Relaxed structures from a DFT study of Al(C2H5) adsorbed on Al-terminated Al3Ti(110)

They can include metastable forms and reference structures, such as a clean host or a free molecule. Learned potentials proposed many of the starting structures, and made any amorphous part.

A slab (Al67C2H5Ti18), relaxed in rev-vdW-DF2 with the first 48 atoms held:
92
Lattice="10.842 0 0 -2.7105 12.9145 0 0 0 25" pbc="T T F"
Al 1.355 2.152 6
Al 4.066 2.152 6
Al 6.776 2.152 6
Al 9.487 2.152 6
Al -1.355 6.457 6
Al 1.355 6.457 6
Al 4.066 6.457 6
Al 6.776 6.457 6
Al -1.355 10.762 6
Al 1.355 10.762 6
Al 4.066 10.762 6
Al 6.776 10.762 6
Al 0 0 7.355
Ti 2.711 0 7.355
Al 5.421 0 7.355
Ti 8.132 0 7.355
Ti 0 4.305 7.355
Al 2.71 4.305 7.355
Ti 5.421 4.305 7.355
Al 8.132 4.305 7.355
Al 0 8.61 7.355
Ti 2.711 8.61 7.355
Al 5.421 8.61 7.355
Ti 8.131 8.61 7.355
Al 1.355 2.152 8.71
Al 4.066 2.152 8.71
Al 6.776 2.152 8.71
Al 9.487 2.152 8.71
Al -1.355 6.457 8.71
Al 1.355 6.457 8.71
Al 4.066 6.457 8.71
Al 6.776 6.457 8.71
Al -1.355 10.762 8.71
Al 1.355 10.762 8.71
Al 4.066 10.762 8.71
Al 6.776 10.762 8.71
Ti 0 0 10.066
Al 2.711 0 10.066
Ti 5.421 0 10.066
Al 8.132 0 10.066
Al 0 4.305 10.066
Ti 2.71 4.305 10.066
Al 5.421 4.305 10.066
Ti 8.132 4.305 10.066
Ti 0 8.61 10.066
Al 2.711 8.61 10.066
Ti 5.421 8.61 10.066
Al 8.131 8.61 10.066
Al 1.356 2.15 11.408
Al 4.067 2.148 11.405
Al 6.775 2.149 11.402
Al 9.487 2.15 11.407
Al -1.355 6.46 11.408
Al 1.355 6.46 11.407
Al 4.068 6.46 11.405
Al 6.774 6.461 11.408
Al -1.355 10.762 11.408
Al 1.354 10.761 11.406
Al 4.066 10.762 11.407
Al 6.777 10.763 11.405
Ti 0 4.305 12.791
Ti 5.421 4.302 12.775
Ti 2.71 8.613 12.787
Ti 8.134 8.615 12.785
Ti -0.002 12.91 12.785
Ti 5.422 12.911 12.785
Al 2.691 4.305 12.911
Al 8.152 4.307 12.912
Al 0.001 8.613 12.966
Al 5.421 8.615 12.964
Al 2.711 12.908 12.964
Al 8.131 12.911 12.966
Al 4.025 2.106 14.04
Al 6.816 2.106 14.037
Al 4.029 6.502 14.044
Al 6.817 6.509 14.047
Al 1.346 2.157 14.064
Al 9.498 2.16 14.062
Al 1.346 6.45 14.062
Al -1.345 6.452 14.064
Al -1.355 10.763 14.063
Al 1.358 10.763 14.061
Al 4.066 10.762 14.061
Al 6.774 10.761 14.06
Al 5.436 4.308 15.348
C 5.45 4.198 17.325
H 6.186 2.137 17.523
H 4.421 2.27 17.556
H 6.374 4.688 17.681
H 4.619 4.817 17.706
C 5.352 2.765 17.875
H 5.372 2.748 18.976

A slab (Al67C2H5Ti18), relaxed in rev-vdW-DF2 with the first 48 atoms held:
92
Lattice="10.842 0 0 -2.7105 12.9145 0 0 0 25" pbc="T T F"
Al 1.355 2.152 6
Al 4.066 2.152 6
Al 6.776 2.152 6
Al 9.487 2.152 6
Al -1.355 6.457 6
Al 1.355 6.457 6
Al 4.066 6.457 6
Al 6.776 6.457 6
Al -1.355 10.762 6
Al 1.355 10.762 6
Al 4.066 10.762 6
Al 6.776 10.762 6
Al 0 0 7.355
Ti 2.711 0 7.355
Al 5.421 0 7.355
Ti 8.132 0 7.355
Ti 0 4.305 7.355
Al 2.71 4.305 7.355
Ti 5.421 4.305 7.355
Al 8.132 4.305 7.355
Al 0 8.61 7.355
Ti 2.711 8.61 7.355
Al 5.421 8.61 7.355
Ti 8.131 8.61 7.355
Al 1.355 2.152 8.71
Al 4.066 2.152 8.71
Al 6.776 2.152 8.71
Al 9.487 2.152 8.71
Al -1.355 6.457 8.71
Al 1.355 6.457 8.71
Al 4.066 6.457 8.71
Al 6.776 6.457 8.71
Al -1.355 10.762 8.71
Al 1.355 10.762 8.71
Al 4.066 10.762 8.71
Al 6.776 10.762 8.71
Ti 0 0 10.066
Al 2.711 0 10.066
Ti 5.421 0 10.066
Al 8.132 0 10.066
Al 0 4.305 10.066
Ti 2.71 4.305 10.066
Al 5.421 4.305 10.066
Ti 8.132 4.305 10.066
Ti 0 8.61 10.066
Al 2.711 8.61 10.066
Ti 5.421 8.61 10.066
Al 8.131 8.61 10.066
Al 4.072 2.146 11.409
Al 6.771 2.147 11.407
Al 1.362 2.165 11.417
Al 9.479 2.164 11.417
Al -1.355 6.457 11.401
Al 1.354 6.458 11.407
Al 4.066 6.458 11.413
Al 6.777 6.457 11.408
Al -1.347 10.75 11.414
Al 6.769 10.749 11.416
Al 1.361 10.768 11.408
Al 4.06 10.769 11.41
Al -2.709 12.913 12.649
Ti 0 4.322 12.773
Ti 5.42 4.3 12.784
Ti 2.711 8.616 12.784
Ti 8.131 8.595 12.773
Ti -0.023 12.913 12.849
Ti 8.156 0.002 12.851
Al 5.422 0 12.973
Al 2.714 4.335 12.96
Al 8.127 4.332 12.952
Al 0.005 8.586 12.952
Al 5.417 8.581 12.959
Al 1.341 2.202 14.076
Al 4.063 2.175 14.061
Al 6.775 2.175 14.059
Al 9.502 2.204 14.077
Al -1.355 6.459 14.061
Al 1.363 6.461 14.067
Al 4.066 6.458 14.074
Al 6.769 6.456 14.068
Al -1.37 10.716 14.07
Al 1.357 10.742 14.06
Al 4.068 10.741 14.061
Al 6.789 10.713 14.072
Al 10.83 0.008 15.19
C 8.139 12.843 17.184
H 9.901 0.381 17.52
H 0.813 0.606 17.515
H 7.511 10.762 17.47
H -1.574 10.984 17.454
C 8.32 11.444 17.777
H 8.328 11.471 18.879

A slab (Al67C2H5Ti18), relaxed in rev-vdW-DF2 with the first 48 atoms held:
92
Lattice="10.842 0 0 -2.7105 12.9145 0 0 0 25" pbc="T T F"
Al 1.355 2.152 6
Al 4.066 2.152 6
Al 6.776 2.152 6
Al 9.487 2.152 6
Al -1.355 6.457 6
Al 1.355 6.457 6
Al 4.066 6.457 6
Al 6.776 6.457 6
Al -1.355 10.762 6
Al 1.355 10.762 6
Al 4.066 10.762 6
Al 6.776 10.762 6
Al 0 0 7.355
Ti 2.711 0 7.355
Al 5.421 0 7.355
Ti 8.132 0 7.355
Ti 0 4.305 7.355
Al 2.71 4.305 7.355
Ti 5.421 4.305 7.355
Al 8.132 4.305 7.355
Al 0 8.61 7.355
Ti 2.711 8.61 7.355
Al 5.421 8.61 7.355
Ti 8.131 8.61 7.355
Al 1.355 2.152 8.71
Al 4.066 2.152 8.71
Al 6.776 2.152 8.71
Al 9.487 2.152 8.71
Al -1.355 6.457 8.71
Al 1.355 6.457 8.71
Al 4.066 6.457 8.71
Al 6.776 6.457 8.71
Al -1.355 10.762 8.71
Al 1.355 10.762 8.71
Al 4.066 10.762 8.71
Al 6.776 10.762 8.71
Ti 0 0 10.066
Al 2.711 0 10.066
Ti 5.421 0 10.066
Al 8.132 0 10.066
Al 0 4.305 10.066
Ti 2.71 4.305 10.066
Al 5.421 4.305 10.066
Ti 8.132 4.305 10.066
Ti 0 8.61 10.066
Al 2.711 8.61 10.066
Ti 5.421 8.61 10.066
Al 8.131 8.61 10.066
Al 1.357 2.155 11.405
Al 4.064 2.156 11.409
Al 6.776 2.155 11.408
Al 9.486 2.155 11.407
Al 1.355 6.457 11.407
Al 4.067 6.458 11.405
Al 6.776 6.457 11.408
Al 9.486 6.456 11.406
Al -1.354 10.758 11.405
Al 1.354 10.759 11.402
Al 4.066 10.76 11.407
Al 6.777 10.759 11.408
Ti 8.132 0 12.791
Ti 0 4.308 12.787
Ti 5.423 4.31 12.785
Ti 2.712 8.607 12.785
Ti 8.13 8.605 12.785
Ti 0 12.912 12.775
Al 5.441 0.002 12.912
Al 10.822 0 12.911
Al 2.711 4.31 12.964
Al 8.133 4.309 12.966
Al 0 8.603 12.964
Al 5.421 8.606 12.966
Al 1.319 2.195 14.044
Al 4.108 2.205 14.047
Al -1.395 10.717 14.04
Al 1.396 10.715 14.037
Al 6.787 2.147 14.064
Al 9.478 2.145 14.062
Al -1.352 6.458 14.061
Al 1.356 6.457 14.061
Al 4.064 6.456 14.06
Al 6.777 6.458 14.063
Al 4.077 10.769 14.062
Al 6.767 10.767 14.064
Al 2.741 0.003 15.349
C 0.049 12.811 17.326
H 0.597 10.693 17.532
H -1.149 10.984 17.566
H 3.728 0.298 17.672
H 1.993 0.591 17.712
C -0.176 11.395 17.881
H -0.158 11.38 18.983

A slab (Al67C2H5Ti18), relaxed in rev-vdW-DF2 with the first 48 atoms held:
92
Lattice="10.842 0 0 -2.7105 12.9145 0 0 0 25" pbc="T T F"
Al 1.355 2.152 6
Al 4.066 2.152 6
Al 6.776 2.152 6
Al 9.487 2.152 6
Al -1.355 6.457 6
Al 1.355 6.457 6
Al 4.066 6.457 6
Al 6.776 6.457 6
Al -1.355 10.762 6
Al 1.355 10.762 6
Al 4.066 10.762 6
Al 6.776 10.762 6
Al 0 0 7.355
Ti 2.711 0 7.355
Al 5.421 0 7.355
Ti 8.132 0 7.355
Ti 0 4.305 7.355
Al 2.71 4.305 7.355
Ti 5.421 4.305 7.355
Al 8.132 4.305 7.355
Al 0 8.61 7.355
Ti 2.711 8.61 7.355
Al 5.421 8.61 7.355
Ti 8.131 8.61 7.355
Al 1.355 2.152 8.71
Al 4.066 2.152 8.71
Al 6.776 2.152 8.71
Al 9.487 2.152 8.71
Al -1.355 6.457 8.71
Al 1.355 6.457 8.71
Al 4.066 6.457 8.71
Al 6.776 6.457 8.71
Al -1.355 10.762 8.71
Al 1.355 10.762 8.71
Al 4.066 10.762 8.71
Al 6.776 10.762 8.71
Ti 0 0 10.066
Al 2.711 0 10.066
Ti 5.421 0 10.066
Al 8.132 0 10.066
Al 0 4.305 10.066
Ti 2.71 4.305 10.066
Al 5.421 4.305 10.066
Ti 8.132 4.305 10.066
Ti 0 8.61 10.066
Al 2.711 8.61 10.066
Ti 5.421 8.61 10.066
Al 8.131 8.61 10.066
Al 1.351 2.147 11.407
Al 9.493 2.146 11.41
Al 4.059 2.163 11.417
Al 6.784 2.167 11.413
Al 1.355 6.457 11.407
Al 4.065 6.458 11.401
Al 6.774 6.458 11.408
Al 9.485 6.456 11.413
Al 4.075 10.748 11.414
Al -1.36 10.768 11.409
Al 1.349 10.752 11.418
Al 6.782 10.768 11.408
Al 5.435 0.001 12.651
Ti -0.004 4.299 12.784
Ti 5.419 4.321 12.773
Ti 2.708 8.594 12.774
Ti 8.128 8.615 12.784
Ti 5.403 12.913 12.841
Ti 2.741 0.002 12.862
Al 2.702 4.334 12.949
Al 0.003 0 12.974
Al 8.131 4.332 12.962
Al -0.008 8.577 12.955
Al 5.422 8.587 12.954
Al 1.347 2.177 14.059
Al 4.075 2.216 14.075
Al 6.756 2.19 14.07
Al 9.478 2.17 14.062
Al 1.344 6.455 14.067
Al 4.063 6.459 14.061
Al 6.78 6.46 14.067
Al 9.483 6.457 14.074
Al -1.36 10.736 14.059
Al 1.361 10.698 14.075
Al 4.044 10.726 14.073
Al 6.771 10.744 14.062
Al 2.591 12.909 15.188
C 5.497 0.026 17.175
H 7.688 0.01 17.28
H 6.98 1.631 17.352
H 2.638 11.907 17.528
H 4.652 0.619 17.564
C 6.835 0.586 17.671
H 6.896 0.567 18.771

A slab (Al67C2H5Ti18), relaxed in rev-vdW-DF2 with the first 48 atoms held:
92
Lattice="10.842 0 0 -2.7105 12.9145 0 0 0 25" pbc="T T F"
Al 1.355 2.152 6
Al 4.066 2.152 6
Al 6.776 2.152 6
Al 9.487 2.152 6
Al -1.355 6.457 6
Al 1.355 6.457 6
Al 4.066 6.457 6
Al 6.776 6.457 6
Al -1.355 10.762 6
Al 1.355 10.762 6
Al 4.066 10.762 6
Al 6.776 10.762 6
Al 0 0 7.355
Ti 2.711 0 7.355
Al 5.421 0 7.355
Ti 8.132 0 7.355
Ti 0 4.305 7.355
Al 2.71 4.305 7.355
Ti 5.421 4.305 7.355
Al 8.132 4.305 7.355
Al 0 8.61 7.355
Ti 2.711 8.61 7.355
Al 5.421 8.61 7.355
Ti 8.131 8.61 7.355
Al 1.355 2.152 8.71
Al 4.066 2.152 8.71
Al 6.776 2.152 8.71
Al 9.487 2.152 8.71
Al -1.355 6.457 8.71
Al 1.355 6.457 8.71
Al 4.066 6.457 8.71
Al 6.776 6.457 8.71
Al -1.355 10.762 8.71
Al 1.355 10.762 8.71
Al 4.066 10.762 8.71
Al 6.776 10.762 8.71
Ti 0 0 10.066
Al 2.711 0 10.066
Ti 5.421 0 10.066
Al 8.132 0 10.066
Al 0 4.305 10.066
Ti 2.71 4.305 10.066
Al 5.421 4.305 10.066
Ti 8.132 4.305 10.066
Ti 0 8.61 10.066
Al 2.711 8.61 10.066
Ti 5.421 8.61 10.066
Al 8.131 8.61 10.066
Al 1.353 2.15 11.405
Al 6.777 2.15 11.408
Al 9.489 2.148 11.408
Al 4.066 2.15 11.407
Al -1.354 6.461 11.402
Al 1.354 6.462 11.405
Al 4.065 6.46 11.408
Al 6.776 6.46 11.407
Al -1.355 10.762 11.407
Al 1.356 10.763 11.406
Al 4.066 10.762 11.408
Al 6.776 10.761 11.406
Ti 0 4.308 12.775
Ti 5.421 4.305 12.791
Ti 2.713 8.615 12.785
Ti 8.131 8.612 12.786
Ti 0.001 12.911 12.786
Ti 5.419 12.91 12.785
Al 2.731 4.305 12.911
Al 8.112 4.303 12.911
Al 0 8.616 12.964
Al 5.422 8.613 12.966
Al -2.71 12.909 12.964
Al 2.71 12.911 12.966
Al 1.393 2.106 14.044
Al 9.447 2.103 14.047
Al 1.397 6.505 14.04
Al 9.449 6.501 14.037
Al 4.076 2.16 14.062
Al 6.766 2.158 14.064
Al 6.766 6.45 14.062
Al 4.076 6.452 14.064
Al -1.356 10.762 14.061
Al 1.353 10.761 14.061
Al 4.066 10.762 14.063
Al 6.779 10.763 14.06
Al 0.001 4.301 15.348
C 0.006 4.405 17.325
H -0.862 6.412 17.548
H 0.908 6.397 17.545
H 0.882 3.841 17.69
H 9.965 3.855 17.695
C 0.019 5.839 17.88
H 0.02 5.852 18.981
